Relaxed surfaces of Ni4Ga3CdPb (P4/nmm)

Miller indices refer to the conventional cell with roughly a = 4.2 Å, c = 14.7 Å. A slab's termination, or an adsorbate's site, needn't be the most stable one. Unless it was free, the lattice is the bulk crystal's, which may come from another functional.

A (001) slab (2 Cd, 6 Ga, 8 Ni and 2 Pb atoms), relaxed in PBEsol:
18
Lattice="4.2271 0 0 0 4.2271 0 0 0 26.2295" pbc="T T F"
Pb 3.17 3.17 7.027
Cd 1.057 1.057 7.527
Ni 3.17 1.057 9.161
Ni 1.057 3.17 9.161
Ga 3.17 3.17 10.326
Ga 1.057 1.057 10.417
Ni 3.17 1.057 11.794
Ni 1.057 3.17 11.794
Ga 1.057 1.057 13.138
Ga 3.17 3.17 13.091
Ni 3.17 1.057 14.435
Ni 1.057 3.17 14.435
Ga 3.17 3.17 15.813
Ga 1.057 1.057 15.904
Ni 3.17 1.057 17.069
Ni 1.057 3.17 17.069
Cd 3.17 3.17 18.702
Pb 1.057 1.057 19.203
